Relaxed structures: P21/m Zn3Mo2O9(001) on F-43m GaAs(111)B

2 cells of Zn3Mo2O9(001) on 8 of GaAs(111)B, with [100] along [10-1]; the film is strained by +3.5% and −2.4% in the plane and −0.2% along its normal. The learned potential PET-MAD placed the film on the substrate, for up to three pairs of terminations. DFT then relaxed up to 6 Å on each side of the interface, with the rest of the substrate held and the rest of the film rigid, and the same atoms of each slab alone.

The interface (56 As, 56 Ga, 24 Mo, 108 O and 36 Zn atoms), relaxed in r2SCAN+rVV10:
280
Lattice="7.9899 0 0 0 13.8389 0 0 0 57.6" pbc="T T F"
Ga 3.992 2.481 6.675
Ga 2.153 5.671 6.671
Ga 5.836 5.673 6.675
Ga 7.987 9.4 6.675
Ga 1.841 12.592 6.675
Ga 6.148 12.59 6.671
As 7.987 0.291 6.758
As 1.741 3.31 6.755
As 6.244 3.308 6.757
As 0 6.915 6.818
As 3.992 7.21 6.758
As 2.249 10.227 6.757
As 5.736 10.229 6.755
As 3.995 13.834 6.818
Ga 0.002 0.004 9.24
Ga 1.993 3.455 9.237
Ga 5.999 3.454 9.24
Ga 3.997 6.924 9.24
Ga 2.004 10.374 9.24
Ga 5.988 10.374 9.237
Ga 3.998 -0.001 9.314
Ga 0.003 6.918 9.314
As 1.993 1.155 10.104
As 6.001 1.155 10.105
As 0.002 4.604 10.104
As 3.996 4.611 10.094
As 2.006 8.074 10.105
As 5.988 8.075 10.104
As 0.001 11.53 10.094
As 3.997 11.524 10.104
Ga 1.998 1.153 12.541
Ga 5.992 1.153 12.541
Ga 0 4.613 12.541
Ga 3.995 4.613 12.541
Ga 1.998 8.073 12.541
Ga 5.992 8.073 12.541
Ga 0 11.532 12.541
Ga 3.995 11.532 12.541
As 0 2.307 13.356
As 3.995 2.307 13.356
As 1.998 5.766 13.356
As 5.992 5.766 13.356
As 0 9.226 13.356
As 3.995 9.226 13.356
As 1.998 12.686 13.356
As 5.992 12.686 13.356
Ga 0 2.307 15.803
Ga 3.995 2.307 15.803
Ga 1.998 5.766 15.803
Ga 5.992 5.766 15.803
Ga 0 9.226 15.803
Ga 3.995 9.226 15.803
Ga 1.998 12.686 15.803
Ga 5.992 12.686 15.803
As 0 0 16.618
As 3.995 0 16.618
As 1.998 3.46 16.618
As 5.992 3.46 16.618
As 0 6.919 16.618
As 3.995 6.919 16.618
As 1.998 10.379 16.618
As 5.992 10.379 16.618
Ga 0 0 19.065
Ga 3.995 0 19.065
Ga 1.998 3.46 19.065
Ga 5.992 3.46 19.065
Ga 0 6.919 19.065
Ga 3.995 6.919 19.065
Ga 1.998 10.379 19.065
Ga 5.992 10.379 19.065
As 1.998 1.153 19.88
As 5.992 1.153 19.88
As 0 4.613 19.88
As 3.995 4.613 19.88
As 1.998 8.073 19.88
As 5.992 8.073 19.88
As 0 11.532 19.88
As 3.995 11.532 19.88
Ga 1.998 1.153 22.326
Ga 5.992 1.153 22.326
Ga 0 4.613 22.326
Ga 3.995 4.613 22.326
Ga 1.998 8.073 22.326
Ga 5.992 8.073 22.326
Ga 0 11.532 22.326
Ga 3.995 11.532 22.326
As 4.017 2.285 23.116
As 1.982 5.784 23.145
As 3.999 9.218 23.068
As 1.983 12.688 23.095
As 6.009 12.681 23.092
As 7.981 2.304 23.19
As 5.972 5.78 23.226
As 7.989 9.243 23.271
Ga 4.201 2.394 25.549
Ga 4.014 9.333 25.47
Ga 6.124 12.718 25.516
Ga 1.865 12.777 25.52
Ga 1.784 5.83 25.599
Ga 7.888 2.225 25.688
Ga 6.113 5.653 25.742
Ga 7.969 9.134 25.823
As 2.067 3.442 26.112
As 3.917 6.945 26.205
As 4.023 13.789 26.237
As 2.098 10.453 26.429
As 5.893 10.46 26.527
As 7.966 13.83 26.695
As 6.01 3.436 26.75
As 7.931 6.908 26.827
Ga 3.925 11.761 27.643
O 3.483 7.14 28.078
Ga 2.535 3.375 28.425
O 0.27 11.031 28.576
O 2.628 1.362 28.666
O 0.574 3.757 28.77
O 3.322 12.404 29.611
Mo 2.95 7.44 29.755
Mo 2.61 0.238 30
O 1.205 7.452 29.988
Mo 7.718 10.863 30.158
Mo 7.705 3.856 30.271
O 3.638 8.979 30.337
O 6.76 5.401 30.414
Zn 7.283 7.346 30.401
O 6.795 9.306 30.369
Zn 7.059 0.404 30.498
O 6.697 2.363 30.494
O 6.617 12.268 30.515
O 0.959 0.066 30.557
Zn 3.191 4.086 30.635
O 3.624 6.154 30.778
Zn 3.081 10.823 30.79
O 1.191 10.823 31.198
O 3.556 0.987 31.26
O 1.076 3.898 31.373
Zn 5.178 2.111 32.15
O 4.453 3.898 32.127
Zn 5.334 5.645 32.122
O 6.154 7.39 32.087
Zn 5.397 9.144 32.054
O 6.097 0.437 32.226
O 4.493 10.851 32.161
Zn 5.429 12.506 32.309
O 1.331 0.522 33.397
O 1.338 7.385 33.362
O 7.055 2.527 33.616
O 7.048 5.321 33.591
Zn 7.368 7.367 33.646
O 7.045 9.45 33.591
O 7.079 12.255 33.614
Zn 7.394 0.515 33.668
O 3.844 8.793 33.729
O 3.853 5.978 33.775
O 3.81 12.865 33.753
O 3.878 1.892 33.879
Zn 3.526 3.933 33.9
Zn 3.531 10.818 33.917
O 1.592 10.817 34.141
Mo 2.874 0.47 34.23
O 1.599 3.925 34.179
Mo 2.874 7.39 34.23
Mo 7.838 3.919 34.369
Mo 7.838 10.839 34.369
O 7.202 0.459 35.597
O 7.202 7.378 35.597
O 4.222 3.921 35.745
O 4.222 10.84 35.745
O 2.542 0.462 35.955
O 2.542 7.381 35.955
O 7.547 3.928 36.1
O 7.547 10.847 36.1
Mo 6.916 0.466 37.328
Mo 6.916 7.385 37.328
Mo 3.89 3.912 37.469
Mo 3.89 10.832 37.469
O 5.173 0.444 37.607
O 5.173 7.363 37.607
Zn 3.214 0.456 37.805
Zn 3.214 7.375 37.805
O 2.911 2.499 37.931
O 2.918 5.315 37.934
O 2.911 9.418 37.931
O 2.918 12.234 37.934
Zn 7.361 3.926 38.05
Zn 7.361 10.845 38.05
O 7.695 1.876 38.084
O 7.666 5.988 38.11
O 7.695 8.796 38.084
O 7.666 12.907 38.11
O 5.414 3.949 38.357
O 5.414 10.868 38.357
O 2.193 0.459 39.506
Zn 1.402 2.195 39.549
O 2.193 7.378 39.506
Zn 1.402 9.115 39.549
O 0.607 3.928 39.597
Zn 1.403 5.653 39.555
O 0.607 10.848 39.597
Zn 1.403 12.572 39.555
O 5.379 0.441 40.747
O 5.379 7.361 40.747
O 3.096 2.511 41.015
O 3.128 5.319 40.992
O 3.096 9.431 41.015
O 3.128 12.238 40.992
Zn 3.433 0.461 41.052
Zn 3.433 7.38 41.052
O 7.879 1.885 41.172
O 7.878 5.987 41.172
O 7.879 8.804 41.172
O 7.878 12.907 41.172
Zn 7.579 3.928 41.3
Zn 7.579 10.848 41.3
O 5.62 3.936 41.497
O 5.62 10.856 41.497
Mo 6.904 0.47 41.634
Mo 6.904 7.39 41.634
Mo 3.877 3.919 41.774
Mo 3.877 10.839 41.774
O 3.242 0.459 43.001
O 3.242 7.378 43.001
O 0.261 3.921 43.149
O 0.261 10.84 43.149
O 6.572 0.462 43.36
O 6.572 7.381 43.36
O 3.587 3.928 43.505
O 3.587 10.847 43.505
Mo 2.955 0.466 44.733
Mo 2.955 7.385 44.733
Mo 7.919 3.912 44.874
Mo 7.919 10.832 44.874
O 1.213 0.444 45.012
O 1.213 7.363 45.012
Zn 7.236 0.451 45.181
Zn 7.236 7.37 45.181
O 6.958 2.501 45.34
O 6.957 5.322 45.346
O 6.958 9.42 45.34
O 6.957 12.241 45.346
Zn 3.417 3.932 45.437
Zn 3.417 10.852 45.437
O 3.703 1.875 45.504
O 3.713 5.984 45.506
O 3.703 8.795 45.504
O 3.713 12.904 45.506
O 1.465 3.916 45.751
O 1.465 10.835 45.751
O 6.216 0.46 46.873
O 6.216 7.38 46.873
O 4.654 3.922 46.978
O 4.654 10.841 46.978
Zn 5.447 2.191 47.066
Zn 5.468 5.643 47.085
Zn 5.447 9.111 47.066
Zn 5.468 12.562 47.085
O 1.542 0.46 48.214
Zn 7.643 0.466 48.206
O 1.542 7.38 48.214
Zn 7.643 7.386 48.206
O 7.171 2.42 48.493
Zn 3.472 3.922 48.531
O 7.171 5.429 48.499
O 7.171 9.339 48.493
Zn 3.472 10.841 48.531
O 7.171 12.348 48.499
O 4.019 1.966 48.723
O 4.022 5.878 48.728
O 4.019 8.885 48.723
O 4.022 12.798 48.728
Mo 3.074 0.462 49.129
O 1.673 3.919 49.076
Mo 3.074 7.381 49.129
O 1.673 10.838 49.076
Mo 7.887 3.921 49.238
Mo 7.887 10.841 49.238
O 2.701 0.466 50.769
O 2.701 7.386 50.769
O 7.499 3.923 50.873
O 7.499 10.843 50.873

The strained slab of P21/m Zn3Mo2O9(001) alone (24 Mo, 108 O and 36 Zn atoms), relaxed in r2SCAN+rVV10:
168
Lattice="7.9899 0 0 0 13.8389 0 0 0 35.84" pbc="T T F"
O 3.25 0.469 6.602
O 3.251 7.388 6.602
O 0.092 3.921 6.704
O 0.095 10.84 6.705
Mo 2.87 0.463 8.24
Mo 2.87 7.383 8.241
Mo 7.694 3.923 8.341
Mo 7.695 10.842 8.342
O 1.095 0.463 8.395
O 1.095 7.383 8.394
O 6.742 2.425 8.747
O 6.743 5.422 8.743
O 6.743 9.345 8.747
O 6.744 12.341 8.744
Zn 7.287 0.465 8.939
Zn 7.287 7.384 8.939
O 3.589 1.96 8.99
O 3.59 5.883 8.982
O 3.589 8.88 8.989
O 3.59 12.802 8.981
O 1.228 3.923 9.271
Zn 3.116 3.922 9.293
O 1.228 10.843 9.274
Zn 3.116 10.842 9.293
Zn 5.308 2.187 10.409
Zn 5.308 5.658 10.399
Zn 5.308 9.107 10.409
Zn 5.309 12.578 10.4
O 6.112 0.462 10.495
O 6.112 7.382 10.494
O 4.555 3.924 10.602
O 4.555 10.844 10.602
O 1.321 0.472 11.707
O 1.321 7.391 11.707
Zn 7.357 0.459 12.033
O 7.055 2.513 11.966
O 7.066 5.324 11.957
Zn 7.357 7.378 12.033
O 7.055 9.432 11.966
O 7.066 12.244 11.957
O 3.827 1.873 12.128
O 3.818 5.979 12.122
O 3.827 8.793 12.127
O 3.817 12.898 12.122
Zn 3.536 3.927 12.297
Zn 3.536 10.847 12.297
O 1.574 3.913 12.461
O 1.574 10.832 12.461
Mo 2.853 0.469 12.594
Mo 2.853 7.388 12.594
Mo 7.816 3.918 12.734
Mo 7.816 10.837 12.734
O 7.181 0.457 13.961
O 7.181 7.377 13.961
O 4.2 3.919 14.109
O 4.2 10.839 14.109
O 2.521 0.46 14.319
O 2.521 7.379 14.319
O 7.526 3.926 14.465
O 7.526 10.846 14.465
Mo 6.894 0.464 15.693
Mo 6.894 7.384 15.693
Mo 3.868 3.911 15.834
Mo 3.868 10.83 15.834
O 5.152 0.442 15.972
O 5.152 7.361 15.972
Zn 3.193 0.454 16.17
Zn 3.193 7.374 16.17
O 2.889 2.497 16.295
O 2.896 5.313 16.298
O 2.889 9.416 16.295
O 2.896 12.232 16.298
O 7.674 1.875 16.449
Zn 7.339 3.924 16.414
O 7.674 8.794 16.449
Zn 7.339 10.844 16.414
O 7.644 5.986 16.474
O 7.644 12.906 16.474
O 5.392 3.947 16.722
O 5.392 10.867 16.722
O 2.172 0.457 17.87
Zn 1.38 2.194 17.913
Zn 1.382 5.651 17.919
O 2.172 7.377 17.87
Zn 1.38 9.113 17.913
Zn 1.382 12.571 17.919
O 0.585 3.927 17.961
O 0.585 10.846 17.961
O 5.357 0.44 19.111
O 5.357 7.359 19.111
Zn 3.412 0.459 19.416
O 3.075 2.51 19.38
O 3.106 5.317 19.357
Zn 3.412 7.378 19.416
O 3.075 9.429 19.38
O 3.106 12.237 19.357
O 7.858 1.883 19.537
O 7.857 5.986 19.537
O 7.858 8.803 19.537
O 7.857 12.905 19.537
Zn 7.557 3.926 19.665
Zn 7.557 10.846 19.665
O 5.598 3.935 19.862
O 5.598 10.854 19.862
Mo 6.882 0.469 19.999
Mo 6.882 7.388 19.999
Mo 3.856 3.918 20.138
Mo 3.856 10.837 20.138
O 3.22 0.457 21.366
O 3.22 7.377 21.366
O 0.24 3.919 21.514
O 0.24 10.839 21.514
O 6.55 0.46 21.724
O 6.55 7.379 21.724
O 3.565 3.926 21.869
O 3.565 10.846 21.869
Mo 2.934 0.464 23.098
Mo 2.934 7.384 23.098
Mo 7.898 3.911 23.238
Mo 7.898 10.83 23.238
O 1.191 0.442 23.376
O 1.191 7.361 23.376
Zn 7.215 0.449 23.546
Zn 7.215 7.369 23.546
O 6.937 2.499 23.704
O 6.935 5.32 23.711
O 6.937 9.419 23.704
O 6.935 12.239 23.711
Zn 3.396 3.931 23.802
Zn 3.396 10.85 23.802
O 3.681 1.874 23.868
O 3.692 5.983 23.87
O 3.681 8.793 23.868
O 3.692 12.902 23.87
O 1.444 3.914 24.116
O 1.444 10.834 24.116
O 6.195 0.459 25.237
O 6.195 7.378 25.237
O 4.633 3.92 25.343
O 4.633 10.839 25.343
Zn 5.426 2.19 25.431
Zn 5.446 5.641 25.45
Zn 5.426 9.109 25.431
Zn 5.446 12.56 25.45
O 1.52 0.459 26.579
Zn 7.621 0.465 26.57
O 1.52 7.378 26.579
Zn 7.621 7.384 26.57
O 7.15 2.418 26.858
Zn 3.45 3.92 26.896
O 7.15 5.427 26.864
O 7.15 9.337 26.858
Zn 3.45 10.84 26.896
O 7.15 12.346 26.864
O 3.997 1.964 27.088
O 4 5.877 27.092
O 3.997 8.883 27.088
O 4 12.796 27.092
O 1.651 3.917 27.441
O 1.651 10.836 27.441
Mo 3.052 0.46 27.494
Mo 3.052 7.38 27.494
Mo 7.866 3.92 27.602
Mo 7.866 10.839 27.602
O 2.679 0.465 29.133
O 2.679 7.384 29.133
O 7.477 3.922 29.238
O 7.477 10.841 29.238
